Relaxed structures: GaAs/In0.3125Al0.5625Ga0.125P on GaAs(110)

Each layer is strained to the substrate's lattice, and an alloy is one quasirandom cell.

A superlattice of the two layers (Al18As32Ga36In10P32), relaxed in r2SCAN:
128
Lattice="7.9917 0 0 0 11.302 0 0 0 31.6799" pbc="T T T"
Ga 4.01 5.737 0.938
Ga 4.015 0.009 1
Ga 7.971 0.004 0.952
As 6.001 4.286 0.96
Ga 7.979 5.737 0.969
As 1.999 9.899 0.965
As 5.992 9.86 0.955
As 1.994 4.358 1.072
As 7.99 1.443 2.948
As 3.996 1.444 2.985
Ga 1.998 2.867 3.005
Ga 5.993 2.871 2.966
As 4.001 7.109 2.973
As 7.986 7.118 2.988
Ga 2 8.522 2.988
Ga 5.992 8.522 3
Ga 0.001 0.048 4.967
Ga 3.995 0.048 4.989
As 1.996 4.271 5.005
As 5.995 4.272 4.975
Ga 0 5.686 4.975
Ga 3.995 5.684 4.97
As 1.999 9.934 4.984
As 5.993 9.939 4.991
As 0 1.456 6.971
As 3.996 1.46 6.981
Ga 1.997 2.868 7.003
Ga 5.994 2.869 6.981
As 3.996 7.097 6.975
As 7.991 7.098 6.978
Ga 1.997 8.512 6.978
Ga 5.994 8.514 6.986
Ga 3.997 0.037 8.964
Ga 7.99 0.037 8.964
As 1.997 4.279 9
As 5.994 4.276 8.987
Ga 3.997 5.693 8.986
Ga 7.99 5.693 8.985
As 1.998 9.929 8.973
As 5.993 9.926 8.989
As -0.001 1.437 10.967
As 3.997 1.44 10.959
Ga 1.997 2.855 10.992
Ga 5.995 2.856 10.985
As 0 7.118 10.976
As 3.995 7.117 10.981
Ga 1.998 8.527 10.979
Ga 5.994 8.527 11.002
Ga 0 0.032 12.971
Ga 3.996 0.033 12.953
As 1.996 4.293 12.973
As 5.996 4.298 12.966
Ga 0 5.702 12.965
Ga 3.995 5.696 12.972
As 1.999 9.909 13
As 5.992 9.909 13.034
As 4 1.525 14.877
As 7.987 1.521 14.909
Ga 1.999 2.923 14.997
Ga 5.992 2.923 14.986
As 0 7.035 15.013
As 3.996 7.029 15.023
Ga 1.998 8.457 14.986
Ga 5.994 8.456 15.032
P 1.998 9.801 16.901
P 1.991 4.234 16.982
P 6.001 4.202 16.988
Ga 4.012 5.56 17.018
Al 7.977 5.557 16.991
P 5.994 9.719 17.024
In 4.017 11.289 16.965
In 7.971 11.289 17.011
P 3.995 1.569 18.942
Al 1.983 2.857 18.933
P 7.884 6.903 18.935
In 1.98 8.341 18.949
Al 6.01 8.344 18.944
Al 6.008 2.849 18.971
P 4.098 6.937 18.962
P 0.001 1.483 19.069
P 1.996 4.345 20.781
P 5.995 4.238 20.921
Al 4.022 5.606 20.911
Al 7.965 5.605 20.906
P 6.096 9.735 20.882
In 4.029 11.239 20.888
Al 7.958 11.252 20.912
P 1.898 9.851 20.988
P 7.875 1.399 22.778
In 1.977 2.848 22.828
Al 6.008 2.851 22.849
P 3.998 7.007 22.848
Ga 1.984 8.365 22.845
Al 6.011 8.351 22.839
P 4.104 1.486 22.864
P 0.002 6.983 22.861
P 2 9.766 24.736
P 6.014 4.211 24.808
Ga 4.03 5.607 24.816
Al 7.97 5.602 24.817
P 5.995 9.655 24.823
In 4.031 11.257 24.849
In 7.959 11.256 24.849
P 1.991 4.314 24.9
P 3.995 1.573 26.81
Al 1.987 2.877 26.795
Al 6.008 2.864 26.799
P 4.106 6.932 26.796
P 7.881 6.905 26.788
In 1.984 8.337 26.805
Al 6.01 8.342 26.778
P 0.003 1.49 26.895
P 1.997 4.332 28.662
P 6.097 9.768 28.678
Al 7.96 11.265 28.749
P 5.994 4.215 28.772
Al 4.025 5.601 28.751
Al 7.963 5.598 28.759
P 1.9 9.879 28.815
In 4.031 11.259 28.771
P 3.996 7.078 30.639
Al 6.01 8.408 30.633
P 7.882 1.333 30.68
In 1.973 2.794 30.676
Al 6.009 2.795 30.685
P 7.991 7.047 30.667
Ga 1.98 8.416 30.676
P 4.096 1.426 30.814
